Relaxed surfaces of CO2Sc3 (C2/c)

Miller indices refer to the conventional cell with roughly a = 5.5 Å, b = 9.6 Å, c = 5.5 Å, beta = 109.5°. A slab's termination, or an adsorbate's site, needn't be the most stable one. Unless it was free, the lattice is the bulk crystal's, which may come from another functional.

A (131) slab with Sc6O4 beyond the crystal's formula (8 C, 20 O and 30 Sc atoms), relaxed in r2SCAN:
58
Lattice="7.1416 0 0 2.8699 8.5997 0 0 0 24.0016" pbc="T T F"
O 7.501 1.082 7.513
O 3.227 2.505 7.517
C 6.072 3.95 7.469
Sc 3.999 4.623 7.537
Sc 6.726 6.077 7.538
O 4.668 6.826 7.509
O 7.51 8.267 7.497
Sc 2.537 0.37 7.611
Sc 5.355 1.849 7.599
Sc 8.155 3.174 7.553
Sc 9.668 7.611 7.565
C 2.512 0.359 9.719
O 5.368 1.803 9.725
O 1.078 3.23 9.726
O 3.922 4.666 9.72
O 6.797 6.094 9.729
C 9.632 7.513 9.715
Sc 0.38 1.036 9.777
Sc 3.197 2.492 9.794
Sc 6.084 3.959 9.755
Sc 8.944 5.416 9.795
Sc 4.63 6.853 9.76
Sc 7.518 8.239 9.766
Sc 2.523 0.393 11.97
O 7.496 1.074 12.025
Sc 5.337 1.845 12.001
C 3.207 2.511 12.017
Sc 8.217 3.228 12.001
C 6.086 3.945 11.985
Sc 3.955 4.611 12.001
O 1.797 5.383 11.977
Sc 6.77 6.063 12.032
O 4.651 6.813 12.003
Sc 9.652 7.528 12.001
O 7.511 8.243 11.998
Sc 0.349 1.04 14.207
Sc 3.209 2.497 14.247
Sc 6.095 3.965 14.208
Sc 8.913 5.421 14.225
Sc 4.645 6.817 14.236
Sc 7.532 8.203 14.242
O 2.495 0.362 14.273
O 5.371 1.79 14.281
O 8.214 3.226 14.276
O 3.924 4.653 14.277
C 6.781 6.098 14.283
C 2.53 7.543 14.287
Sc 1.138 3.282 16.449
Sc 3.938 4.608 16.403
Sc 6.755 6.086 16.391
Sc 2.494 7.445 16.437
Sc 2.566 0.379 16.463
Sc 5.293 1.833 16.465
C 3.22 2.507 16.532
O 6.065 3.951 16.485
O 8.934 5.374 16.488
O 4.653 6.789 16.504
O 7.494 8.23 16.493

A (131) slab (10 C, 20 O and 30 Sc atoms), relaxed in r2SCAN:
60
Lattice="7.1416 0 0 2.8699 8.5997 0 0 0 24.0016" pbc="T T F"
O 0.359 1.076 7.515
O 3.24 2.459 7.529
Sc 8.204 3.275 7.546
C 6.056 3.918 7.471
Sc 3.932 4.667 7.546
C 1.801 5.375 7.47
Sc 6.812 6.039 7.534
O 4.674 6.852 7.529
O 7.483 8.289 7.507
Sc 2.511 0.361 7.623
Sc 5.382 1.859 7.582
Sc 9.631 7.496 7.573
C 2.508 0.362 9.723
O 5.367 1.808 9.706
O 8.218 3.233 9.709
O 3.934 4.664 9.708
Sc 1.809 5.414 9.717
O 6.79 6.091 9.708
C 9.639 7.532 9.734
Sc 0.376 1.032 9.778
Sc 3.197 2.486 9.801
Sc 6.079 3.956 9.757
Sc 4.629 6.86 9.777
Sc 7.513 8.242 9.776
Sc 2.516 0.402 11.975
O 7.494 1.068 12.021
Sc 5.341 1.847 12
C 3.207 2.511 12.022
Sc 8.217 3.228 12.001
C 6.086 3.945 11.979
Sc 3.952 4.61 12.001
O 1.799 5.388 11.981
Sc 6.777 6.055 12.026
O 4.651 6.817 12
Sc 9.652 7.528 12.001
O 7.511 8.239 12.002
Sc 3.214 2.501 14.245
Sc 6.096 3.97 14.201
Sc 8.917 5.424 14.224
Sc 4.649 6.814 14.226
Sc 7.534 8.196 14.225
O 2.502 0.365 14.294
Sc 7.483 1.042 14.284
O 5.358 1.793 14.294
O 8.216 3.223 14.293
O 3.926 4.648 14.296
C 6.784 6.094 14.279
C 2.523 7.524 14.268
Sc 3.911 4.597 16.42
Sc 6.782 6.095 16.379
Sc 2.531 7.56 16.428
Sc 2.48 0.418 16.468
C 7.491 1.081 16.532
Sc 5.36 1.789 16.455
C 3.236 2.538 16.53
Sc 1.088 3.182 16.455
O 6.053 3.997 16.473
O 8.934 5.38 16.486
O 4.679 6.767 16.495
O 7.489 8.204 16.473

A (131) slab with Sc8O8 beyond the crystal's formula (16 C, 40 O and 56 Sc atoms), relaxed in r2SCAN:
112
Lattice="9.0659 0 0 4.5445 13.5487 0 0 0 24.0016" pbc="T T F"
C 3.392 2.274 7.485
Sc 5.631 2.252 7.54
O 7.984 2.312 7.526
Sc 3.281 4.434 7.53
O 5.759 4.508 7.529
O 7.886 11.247 7.517
Sc 10.345 11.37 7.519
O 5.677 13.537 7.518
Sc 7.993 13.536 7.545
C 10.21 13.53 7.478
Sc 7.917 0.044 7.589
Sc 1.192 2.203 7.607
O 10.212 4.297 7.583
Sc 8.007 4.567 7.608
Sc 5.683 6.836 7.576
O 7.769 6.823 7.566
O 5.916 9.038 7.557
Sc 7.972 8.966 7.586
Sc 5.636 11.215 7.584
O 12.488 11.466 7.554
Sc 5.717 0.003 9.729
O 1.156 2.236 9.723
O 5.668 2.274 9.712
O 3.379 4.52 9.692
C 7.949 4.533 9.709
Sc 5.7 4.572 9.735
C 5.636 6.8 9.718
Sc 5.616 9.025 9.742
O 7.98 9.007 9.695
C 5.677 11.264 9.687
O 10.249 11.282 9.69
Sc 12.514 11.3 9.732
O 7.958 13.532 9.696
C 7.939 0.026 9.754
Sc 3.411 2.255 9.76
Sc 7.948 2.271 9.78
Sc 10.181 4.599 9.785
Sc 3.404 6.826 9.753
Sc 7.931 6.76 9.757
Sc 10.283 8.981 9.805
Sc 7.936 11.263 9.754
Sc 5.645 13.502 9.766
O 10.248 6.817 9.863
O 3.382 9 9.861
Sc 5.723 11.273 11.935
O 1.125 0.002 12.015
C 3.411 2.246 11.986
Sc 1.184 2.295 12.006
Sc 5.629 2.258 12.027
O 7.932 2.261 12.013
Sc 3.36 4.483 11.996
O 5.679 4.516 11.989
Sc 7.982 4.52 11.975
C 10.2 4.532 12.016
O 3.419 6.776 11.986
Sc 5.672 6.781 11.994
O 7.929 6.783 12.015
Sc 10.203 6.784 12.041
O 5.665 9.028 12.002
C 10.206 9.038 11.997
Sc 7.979 9.064 11.999
C 7.949 11.289 12.005
Sc 10.176 11.262 12.002
O 12.489 11.299 12
Sc 7.952 13.543 11.961
O 10.226 13.544 11.987
Sc 12.483 13.546 12.008
Sc 3.366 9.054 12.066
O 5.707 11.326 14.141
O 7.907 13.509 14.138
Sc 5.679 0.018 14.244
Sc 3.429 2.179 14.216
Sc 5.662 4.507 14.221
Sc 10.199 4.522 14.242
Sc 3.444 6.824 14.235
C 5.672 6.752 14.248
Sc 10.219 9.064 14.248
Sc 7.872 11.345 14.196
Sc 5.685 13.501 14.248
C 5.661 2.245 14.293
Sc 7.91 2.206 14.267
O 1.166 2.258 14.31
O 3.388 4.542 14.279
O 7.942 4.504 14.29
Sc 7.893 6.775 14.272
O 10.196 6.795 14.306
Sc 5.64 9.027 14.269
O 7.905 9.044 14.312
C 3.412 9.063 14.314
O 10.175 11.32 14.307
Sc 12.539 11.301 14.26
C 12.519 13.527 14.283
Sc 5.603 2.211 16.394
O 3.398 2.48 16.419
Sc 3.353 4.575 16.395
Sc 5.693 6.733 16.413
O 5.666 8.861 16.447
Sc 3.453 9.112 16.418
O 12.238 11.289 16.444
Sc 10.183 11.361 16.415
O 10.386 13.504 16.436
Sc 12.472 13.491 16.425
Sc 1.264 2.344 16.472
O 7.851 2.27 16.472
O 5.627 4.466 16.476
Sc 7.979 4.526 16.462
C 10.219 4.504 16.516
O 3.412 6.79 16.483
C 7.945 6.796 16.523
Sc 10.162 6.791 16.456
Sc 7.81 8.957 16.483
O 10.269 9.079 16.485

A (131) slab with Sc18O12 beyond the crystal's formula (4 C, 20 O and 30 Sc atoms), relaxed in r2SCAN:
54
Lattice="7.1416 0 0 2.8699 8.5997 0 0 0 24.0016" pbc="T T F"
O 7.472 1.091 7.505
O 3.235 2.512 7.454
Sc 3.958 4.649 7.527
O 4.656 6.831 7.476
O 7.492 8.276 7.49
Sc 2.493 0.391 7.644
Sc 5.283 1.723 7.603
Sc 1.128 3.126 7.585
Sc 6.736 6.237 7.576
Sc 2.571 7.615 7.569
Sc 4.621 6.759 9.744
C 2.519 7.539 9.729
Sc 7.46 1.093 9.762
O 5.378 1.793 9.762
Sc 3.221 2.58 9.753
O 8.188 3.256 9.77
Sc 6.086 3.969 9.797
O 3.945 4.669 9.757
Sc 8.944 5.406 9.762
O 6.8 6.099 9.796
Sc 7.566 8.221 9.755
Sc 6.777 6.074 11.946
O 0.364 1.074 12.004
Sc 5.335 1.837 11.989
C 3.2 2.483 11.982
Sc 8.217 3.228 12.001
C 6.092 3.974 12.02
Sc 3.958 4.619 12.012
O 8.929 5.382 11.998
O 4.663 6.812 11.998
Sc 9.652 7.528 12.001
O 7.499 8.244 12.003
Sc 2.516 0.382 12.056
O 2.493 0.358 14.205
Sc 7.491 1.051 14.24
O 5.348 1.788 14.245
Sc 3.206 2.487 14.205
O 1.105 3.2 14.231
Sc 6.072 3.876 14.249
O 3.915 4.663 14.239
Sc 1.832 5.363 14.24
Sc 4.596 6.835 14.247
C 9.643 7.517 14.272
Sc 7.542 8.297 14.258
Sc 2.557 0.219 16.426
Sc 8.165 3.33 16.417
Sc 4.009 4.733 16.399
Sc 6.8 6.066 16.358
Sc 9.591 7.44 16.433
Sc 5.334 1.807 16.475
O 6.058 3.944 16.547
O 1.82 5.365 16.496
O 4.67 6.78 16.511
O 7.506 8.225 16.525

A (131) slab with CSc3 beyond the crystal's formula (10 C, 18 O and 30 Sc atoms), relaxed in r2SCAN:
58
Lattice="7.1416 0 0 2.8699 8.5997 0 0 0 24.0016" pbc="T T F"
O 0.373 1.097 7.517
Sc 5.397 1.881 7.542
O 3.23 2.486 7.534
C 6.054 3.921 7.485
C 1.799 5.377 7.478
Sc 6.786 6.006 7.486
O 4.659 6.839 7.521
Sc 2.57 7.462 7.531
Sc 2.442 0.406 7.582
Sc 8.218 3.276 7.555
Sc 3.917 4.643 7.551
C 2.506 0.364 9.714
O 5.373 1.819 9.717
O 8.215 3.237 9.719
O 3.936 4.661 9.713
Sc 8.943 5.43 9.703
O 6.787 6.081 9.723
C 9.643 7.533 9.732
Sc 0.366 1.027 9.765
Sc 3.202 2.475 9.793
Sc 6.079 3.955 9.757
Sc 4.644 6.868 9.763
Sc 7.514 8.241 9.806
Sc 2.51 0.404 11.971
O 7.49 1.072 12.023
Sc 5.344 1.848 12.002
C 3.208 2.511 12.013
Sc 8.217 3.228 12.001
C 6.085 3.945 11.989
Sc 3.949 4.608 11.999
O 1.802 5.385 11.978
Sc 6.782 6.053 12.03
O 4.653 6.818 11.998
Sc 9.652 7.528 12.001
O 7.509 8.238 12.004
Sc 3.213 2.501 14.245
Sc 6.09 3.981 14.209
Sc 8.927 5.429 14.237
Sc 4.649 6.815 14.195
Sc 7.518 8.188 14.239
O 2.505 0.375 14.279
Sc 0.35 1.027 14.299
O 5.357 1.795 14.289
O 1.077 3.219 14.283
O 3.92 4.637 14.285
C 6.787 6.092 14.288
C 2.52 7.523 14.27
Sc 1.075 3.181 16.447
Sc 6.85 6.051 16.42
Sc 2.506 0.451 16.515
C 7.494 1.08 16.524
Sc 5.376 1.814 16.45
C 3.238 2.535 16.516
O 6.062 3.97 16.467
Sc 3.896 4.575 16.459
O 8.919 5.359 16.484
Sc 9.592 7.594 16.47
O 7.504 8.217 16.48

A (131) slab with Sc12O8 beyond the crystal's formula (6 C, 20 O and 30 Sc atoms), relaxed in r2SCAN:
56
Lattice="7.1416 0 0 2.8699 8.5997 0 0 0 24.0016" pbc="T T F"
O 7.474 1.104 7.514
O 3.228 2.516 7.491
Sc 1.095 3.189 7.546
Sc 3.949 4.646 7.503
Sc 6.774 6.173 7.537
O 4.672 6.793 7.501
O 7.505 8.263 7.481
Sc 2.508 0.38 7.601
Sc 5.315 1.751 7.578
Sc 2.548 7.6 7.559
C 2.509 0.362 9.713
O 5.378 1.806 9.737
O 8.201 3.225 9.746
O 3.944 4.674 9.743
C 9.633 7.512 9.717
Sc 0.378 1.039 9.765
Sc 3.2 2.507 9.777
Sc 6.085 3.967 9.803
Sc 8.942 5.399 9.769
O 6.787 6.102 9.758
Sc 4.634 6.85 9.755
Sc 7.515 8.241 9.761
Sc 2.521 0.393 11.967
O 7.497 1.076 12.019
Sc 5.339 1.84 11.994
C 3.21 2.512 12.011
Sc 8.217 3.228 12.001
C 6.083 3.944 11.991
Sc 3.954 4.616 12.008
O 1.796 5.38 11.983
Sc 6.771 6.064 12.035
O 4.649 6.813 11.993
Sc 9.652 7.528 12.001
O 7.513 8.243 12.008
O 2.506 0.355 14.244
Sc 7.493 1.057 14.232
Sc 3.208 2.489 14.199
Sc 6.093 3.949 14.224
Sc 8.915 5.417 14.236
Sc 4.648 6.815 14.24
Sc 7.529 8.206 14.247
O 5.349 1.783 14.259
O 1.092 3.231 14.256
O 3.915 4.65 14.264
C 6.784 6.094 14.288
C 2.529 7.544 14.285
Sc 3.978 4.705 16.423
Sc 6.784 6.076 16.4
Sc 9.614 7.456 16.442
Sc 2.518 0.284 16.465
Sc 5.344 1.81 16.498
Sc 8.197 3.268 16.456
O 6.065 3.94 16.51
O 1.818 5.352 16.487
O 4.658 6.793 16.521
O 7.49 8.263 16.501
